Relaxed structures: Cmcm V2B3(010) on P42/mnm GeO2(110)

2 cells of V2B3(010) on 1 of GeO2(110), with [001] along [001]; the film is strained by +3.0% and −3.1% in the plane and +0.0% along its normal. The learned potential PET-MAD placed the film on the substrate, for up to three pairs of terminations. DFT then relaxed up to 6 Å on each side of the interface, with the rest of the substrate held and the rest of the film rigid, and the same atoms of each slab alone.

The interface (24 B, 12 Ge, 24 O and 16 V atoms), relaxed in r2SCAN+rVV10:
76
Lattice="2.8753 0 0 0 6.2219 0 0 0 50.4" pbc="T T F"
O 2.872 0.003 7.292
O 1.437 1.957 8.39
O 1.436 4.259 8.381
Ge 1.435 6.22 8.366
Ge 2.874 3.109 8.676
O 0 6.217 9.732
O 2.875 3.111 10.473
Ge 2.875 6.221 11.604
O 1.437 1.223 11.657
Ge 1.437 3.11 11.713
O 1.438 4.997 11.662
O 0 3.111 12.869
O 0 0 13.56
Ge 1.438 0 14.77
O 1.438 1.901 14.77
Ge 0 3.111 14.77
O 1.438 4.321 14.77
O 0 0 15.98
O 0 3.111 16.671
Ge 0 0 17.881
O 1.438 1.21 17.881
Ge 1.438 3.111 17.881
O 1.438 5.012 17.881
O 0 3.111 19.091
O 0 0 19.782
Ge 0 3.118 20.943
O 1.438 4.318 20.939
O 1.438 1.901 21.008
Ge 1.438 6.213 21.021
O 0 6.17 22.248
O 0 3.234 22.818
O 1.438 1.308 23.937
Ge 1.438 3.159 23.972
Ge 0 0.106 24.239
O 1.438 5.013 24.268
O 0 3.08 25.235
V 2.874 1.556 26.697
V 2.874 4.636 26.662
B 1.437 6.216 27.347
B 1.437 3.111 27.45
B 2.874 3.115 28.303
B 2.874 6.214 28.28
V 1.437 1.544 29.164
V 1.437 4.67 29.162
B 2.874 3.109 30.023
B 2.874 6.216 30.01
B 1.437 3.107 30.897
B 1.437 6.218 30.895
V 2.874 1.552 31.742
V 2.874 4.663 31.742
B 1.437 3.107 32.61
B 1.437 6.218 32.61
B 2.874 3.108 33.562
B 2.874 6.218 33.562
V 1.437 1.552 34.2
V 1.437 4.663 34.2
V 2.874 3.107 35.866
V 2.874 6.218 35.866
B 1.437 1.552 36.504
B 1.437 4.663 36.504
B 2.874 1.552 37.456
B 2.874 4.663 37.456
V 1.437 3.107 38.324
V 1.437 6.218 38.324
B 2.874 1.552 39.176
B 2.874 4.663 39.176
B 1.437 1.551 40.049
B 1.437 4.662 40.049
V 0 3.108 40.861
V 0 6.219 40.861
B 1.438 1.552 41.773
B 1.438 4.663 41.773
B 0.002 1.548 42.759
B 0.002 4.659 42.759
V 1.439 3.107 43.244
V 1.439 6.218 43.244

The strained slab of Cmcm V2B3(010) alone (24 B and 16 V atoms), relaxed in r2SCAN+rVV10:
40
Lattice="2.8753 0 0 0 6.2219 0 0 0 30.24" pbc="T T F"
V 2.87 1.435 6.878
V 2.87 4.546 6.878
B 1.432 2.99 7.398
B 1.432 6.101 7.398
B 2.87 2.99 8.357
B 2.87 6.101 8.357
V 1.432 1.435 9.267
V 1.432 4.546 9.267
B 2.87 2.99 10.098
B 2.87 6.101 10.098
B 1.432 2.99 10.977
B 1.432 6.101 10.977
V 2.87 1.435 11.826
V 2.87 4.546 11.826
B 1.432 2.99 12.694
B 1.432 6.101 12.694
B 2.87 2.99 13.646
B 2.87 6.101 13.646
V 1.432 1.435 14.285
V 1.432 4.546 14.285
V 2.87 2.99 15.95
V 2.87 6.101 15.95
B 1.432 1.435 16.588
B 1.432 4.546 16.588
B 2.87 1.435 17.54
B 2.87 4.546 17.54
V 1.432 2.99 18.408
V 1.432 6.101 18.408
B 2.87 1.435 19.26
B 2.87 4.546 19.26
B 1.432 1.434 20.133
B 1.432 4.545 20.133
V 2.87 2.991 20.945
V 2.87 6.102 20.945
B 1.434 1.435 21.857
B 1.434 4.546 21.857
B 2.873 1.431 22.843
B 2.873 4.541 22.843
V 1.434 2.99 23.328
V 1.434 6.101 23.328
